Relaxed surfaces of YScO2 (R-3m)

Miller indices refer to the conventional cell with roughly a = 3.6 Å, c = 18.4 Å. A slab's termination, or an adsorbate's site, needn't be the most stable one. Unless it was free, the lattice is the bulk crystal's, which may come from another functional.

A (01-12) slab with H added as an adsorbate (1 H, 12 O, 6 Sc and 6 Y atoms), relaxed in RPBE with the first 14 atoms held:
25
Lattice="-7.2124 0 0 -3.6062 -6.4991 0 0 0 22.5195" pbc="T T F"
O -7.212 -6.126 6.456
O -3.606 -6.126 6.456
Y -5.409 -0.817 7.122
Y -1.803 -0.817 7.122
Sc -7.212 -4.305 7.262
Sc -3.606 -4.305 7.262
O -7.212 -2.297 7.562
O -3.606 -2.297 7.562
O -5.409 -0.71 9.322
O -1.803 -0.71 9.322
Sc -9.015 -5.251 10.01
Sc -5.409 -5.251 10.01
Y -7.212 -2.001 10.01
Y -3.606 -2.001 10.01
O -9.015 -3.304 10.645
O -5.409 -3.316 10.724
O -7.261 -1.696 12.329
O -3.558 -1.696 12.329
Y -1.803 -3.159 12.837
Sc -10.652 -6.235 12.906
Sc -7.379 -6.235 12.906
Y -5.409 -3.057 12.942
O -7.196 -4.339 13.514
O -3.622 -4.339 13.514
H -5.409 -0.606 14.008

A (01-12) slab with H added as an adsorbate (1 H, 12 O, 6 Sc and 6 Y atoms), relaxed in RPBE with the first 14 atoms held:
25
Lattice="-7.2124 0 0 -3.6062 -6.4991 0 0 0 22.5195" pbc="T T F"
O -7.212 -6.126 6.456
O -3.606 -6.126 6.456
Y -5.409 -0.817 7.122
Y -1.803 -0.817 7.122
Sc -7.212 -4.305 7.262
Sc -3.606 -4.305 7.262
O -7.212 -2.297 7.562
O -3.606 -2.297 7.562
O -5.409 -0.71 9.322
O -1.803 -0.71 9.322
Sc -9.015 -5.251 10.01
Sc -5.409 -5.251 10.01
Y -7.212 -2.001 10.01
Y -3.606 -2.001 10.01
O -9.015 -3.286 10.703
O -5.409 -3.283 10.683
H -5.409 -5.552 12.07
O -7.209 -1.695 12.448
O -3.609 -1.695 12.448
Sc -7.225 -6.196 12.766
Sc -3.593 -6.196 12.766
Y -5.409 -3.232 12.876
Y -1.803 -3.191 12.917
O -7.217 -4.364 13.589
O -3.601 -4.364 13.589

A (01-12) slab with OH added as an adsorbate (1 H, 13 O, 6 Sc and 6 Y atoms), relaxed in RPBE with the first 14 atoms held:
26
Lattice="-7.2124 0 0 -3.6062 -6.4991 0 0 0 22.5195" pbc="T T F"
O -7.212 -6.126 6.456
O -3.606 -6.126 6.456
Y -5.409 -0.817 7.122
Y -1.803 -0.817 7.122
Sc -7.212 -4.305 7.262
Sc -3.606 -4.305 7.262
O -7.212 -2.297 7.562
O -3.606 -2.297 7.562
O -5.409 -0.71 9.322
O -1.803 -0.71 9.322
Sc -9.015 -5.251 10.01
Sc -5.409 -5.251 10.01
Y -7.212 -2.001 10.01
Y -3.606 -2.001 10.01
O -9.015 -3.324 10.729
O -5.409 -3.309 10.651
O -7.175 -1.687 12.299
O -3.643 -1.686 12.299
Y -5.409 -3.118 12.841
Y -1.802 -3.049 12.947
Sc -7.097 -6.243 12.987
Sc -3.719 -6.245 12.992
O -7.219 -4.317 13.529
O -3.598 -4.316 13.53
O -1.806 -0.605 14.182
H -1.805 -0.372 15.127

A (01-12) slab with Cl added as an adsorbate (1 Cl, 12 O, 6 Sc and 6 Y atoms), relaxed in RPBE with the first 14 atoms held:
25
Lattice="-7.2124 0 0 -3.6062 -6.4991 0 0 0 22.5195" pbc="T T F"
O -7.212 -6.126 6.456
O -3.606 -6.126 6.456
Y -5.409 -0.817 7.122
Y -1.803 -0.817 7.122
Sc -7.212 -4.305 7.262
Sc -3.606 -4.305 7.262
O -7.212 -2.297 7.562
O -3.606 -2.297 7.562
O -5.409 -0.71 9.322
O -1.803 -0.71 9.322
Sc -9.015 -5.251 10.01
Sc -5.409 -5.251 10.01
Y -7.212 -2.001 10.01
Y -3.606 -2.001 10.01
O -9.016 -3.31 10.647
O -5.409 -3.315 10.708
O -7.255 -1.68 12.306
O -3.564 -1.679 12.307
Y -1.803 -3.133 12.839
Sc -7.296 -6.217 12.905
Sc -3.523 -6.218 12.907
Y -5.409 -3.078 12.951
O -7.21 -4.32 13.484
O -3.61 -4.321 13.488
Cl -5.411 -0.771 14.784

A (01-12) slab with Cl added as an adsorbate (1 Cl, 12 O, 6 Sc and 6 Y atoms), relaxed in RPBE with the first 14 atoms held:
25
Lattice="-7.2124 0 0 -3.6062 -6.4991 0 0 0 22.5195" pbc="T T F"
O -7.212 -6.126 6.456
O -3.606 -6.126 6.456
Y -5.409 -0.817 7.122
Y -1.803 -0.817 7.122
Sc -7.212 -4.305 7.262
Sc -3.606 -4.305 7.262
O -7.212 -2.297 7.562
O -3.606 -2.297 7.562
O -5.409 -0.71 9.322
O -1.803 -0.71 9.322
Sc -9.015 -5.251 10.01
Sc -5.409 -5.251 10.01
Y -7.212 -2.001 10.01
Y -3.606 -2.001 10.01
O -8.98 -3.316 10.71
O -5.445 -3.316 10.71
O -3.606 -1.654 12.195
O -7.212 -1.645 12.439
Sc -3.606 -6.152 12.733
Y -5.396 -3.08 12.935
Y -1.816 -3.08 12.935
Sc -7.212 -6.258 13.042
O -3.606 -4.319 13.447
O -7.212 -4.309 13.467
Cl -3.606 -1.155 15.142

A (01-12) slab (10 O, 5 Sc and 5 Y atoms), relaxed in r2SCAN:
20
Lattice="3.5591 0 0 0 6.4291 0 0 0 28.2692" pbc="T T F"
O 0 0.352 7.719
Y 1.78 5.606 8.369
Sc 0 2.17 8.485
O 0 4.154 8.82
O 1.78 5.745 10.555
Sc 1.78 1.254 11.214
Y 0 4.412 11.2
O 1.78 3.158 11.87
O 0 4.781 13.473
Sc 0 0.259 14.135
Y 1.78 3.474 14.135
O 0 2.166 14.796
O 1.78 3.789 16.399
Y 0 2.535 17.069
Sc 1.78 5.693 17.055
O 1.78 1.203 17.714
O 0 2.793 19.449
Sc 0 4.778 19.784
Y 1.78 1.342 19.9
O 0 0.166 20.55

A (01-12) slab with ScY beyond the crystal's formula (14 O, 8 Sc and 8 Y atoms), relaxed in r2SCAN:
30
Lattice="3.5591 0 0 0 12.8581 0 0 0 25.3487" pbc="T T F"
O 0 6.876 7.719
Sc 0 2.358 8.287
Y 1.78 5.696 8.307
Sc 0 8.682 8.491
Y 1.78 11.996 8.473
O 0 4.222 8.791
O 0 10.715 8.78
O 1.78 5.797 10.515
O 1.78 12.14 10.615
Sc 1.78 1.294 11.067
Y 0 4.455 11.134
Sc 1.78 7.738 11.175
Y 0 10.841 11.296
O 1.78 3.165 11.805
O 1.78 9.591 11.967
O 0 4.77 13.382
O 0 11.196 13.543
Y 1.78 3.52 14.052
Sc 0 6.624 14.174
Y 1.78 9.907 14.215
Sc 0 0.21 14.282
O 0 2.221 14.733
O 0 8.564 14.834
O 1.78 3.646 16.569
O 1.78 10.14 16.557
Y 0 2.366 16.876
Sc 1.78 5.679 16.857
Y 0 8.665 17.041
Sc 1.78 12.003 17.061
O 1.78 7.485 17.63

A (01-12) slab with ScY beyond the crystal's formula (14 O, 8 Sc and 8 Y atoms), relaxed in r2SCAN:
30
Lattice="6.4291 0 0 0 7.1181 0 0 0 25.3487" pbc="T T F"
O 0.335 0.002 7.701
Sc 2.184 0.005 8.39
Y 5.597 1.72 8.388
Sc 2.357 3.556 8.441
Y 5.597 5.4 8.384
O 4.172 0.001 8.815
O 4.248 3.56 8.861
O 5.752 1.731 10.575
O 5.747 5.388 10.567
Sc 1.296 1.826 11.116
Sc 1.288 5.293 11.115
Y 4.36 -0.001 11.198
Y 4.475 3.561 11.224
O 3.152 1.801 11.907
O 3.153 5.316 11.87
O 4.781 7.097 13.441
O 4.78 3.581 13.478
Y 3.457 5.337 14.125
Y 3.573 1.78 14.151
Sc 0.215 3.605 14.233
Sc 0.207 7.071 14.233
O 2.18 0.049 14.773
O 2.185 3.509 14.782
O 3.76 1.778 16.534
O 3.684 5.338 16.488
Sc 5.576 5.342 16.907
Y 2.335 0.059 16.961
Sc 5.749 1.774 16.959
Y 2.335 3.498 16.965
O 1.168 1.778 17.648

A (01-12) slab with N added as an adsorbate (1 N, 12 O, 6 Sc and 6 Y atoms), relaxed in RPBE with the first 14 atoms held:
25
Lattice="-7.2124 0 0 -3.6062 -6.4991 0 0 0 22.5195" pbc="T T F"
O -7.212 -6.126 6.456
O -3.606 -6.126 6.456
Y -5.409 -0.817 7.122
Y -1.803 -0.817 7.122
Sc -7.212 -4.305 7.262
Sc -3.606 -4.305 7.262
O -7.212 -2.297 7.562
O -3.606 -2.297 7.562
O -5.409 -0.71 9.322
O -1.803 -0.71 9.322
Sc -9.015 -5.251 10.01
Sc -5.409 -5.251 10.01
Y -7.212 -2.001 10.01
Y -3.606 -2.001 10.01
O -5.409 -3.345 10.578
O -9.016 -3.323 10.727
O -6.99 -1.606 12.223
O -3.83 -1.606 12.223
Y -5.41 -3.228 12.808
Y -1.803 -2.872 13.072
Sc -6.95 -6.376 13.222
Sc -3.869 -6.376 13.223
O -7.27 -4.336 13.425
O -3.55 -4.336 13.426
N -1.803 -0.757 14.065

A (01-12) slab with N added as an adsorbate (1 N, 12 O, 6 Sc and 6 Y atoms), relaxed in RPBE with the first 14 atoms held:
25
Lattice="-7.2124 0 0 -3.6062 -6.4991 0 0 0 22.5195" pbc="T T F"
O -7.212 -6.126 6.456
O -3.606 -6.126 6.456
Y -5.409 -0.817 7.122
Y -1.803 -0.817 7.122
Sc -7.212 -4.305 7.262
Sc -3.606 -4.305 7.262
O -7.212 -2.297 7.562
O -3.606 -2.297 7.562
O -5.409 -0.71 9.322
O -1.803 -0.71 9.322
Sc -9.015 -5.251 10.01
Sc -5.409 -5.251 10.01
Y -7.212 -2.001 10.01
Y -3.606 -2.001 10.01
O -9.017 -3.3 10.668
O -5.407 -3.3 10.668
O -3.606 -5.726 10.828
O -3.606 -1.7 12.393
N -7.212 -1.703 12.574
Sc -7.212 -6.213 12.72
Sc -3.606 -6.165 12.746
Y -5.457 -3.118 12.911
Y -1.755 -3.118 12.911
O -7.212 -4.463 13.554
O -3.606 -4.329 13.621

A (01-12) slab with N added as an adsorbate (1 N, 12 O, 6 Sc and 6 Y atoms), relaxed in RPBE with the first 14 atoms held:
25
Lattice="-7.2124 0 0 -3.6062 -6.4991 0 0 0 22.5195" pbc="T T F"
O -7.212 -6.126 6.456
O -3.606 -6.126 6.456
Y -5.409 -0.817 7.122
Y -1.803 -0.817 7.122
Sc -7.212 -4.305 7.262
Sc -3.606 -4.305 7.262
O -7.212 -2.297 7.562
O -3.606 -2.297 7.562
O -5.409 -0.71 9.322
O -1.803 -0.71 9.322
Sc -9.015 -5.251 10.01
Sc -5.409 -5.251 10.01
Y -7.212 -2.001 10.01
Y -3.606 -2.001 10.01
O -1.803 -3.25 10.57
O -5.409 -3.309 10.685
N -9.016 -5.689 12.004
O -7.272 -1.785 12.465
O -3.548 -1.785 12.465
Y -9.016 -3.46 12.835
Sc -7.3 -6.269 12.861
Sc -3.519 -6.269 12.861
Y -5.41 -3.242 12.939
O -7.106 -4.438 13.692
O -3.713 -4.438 13.692
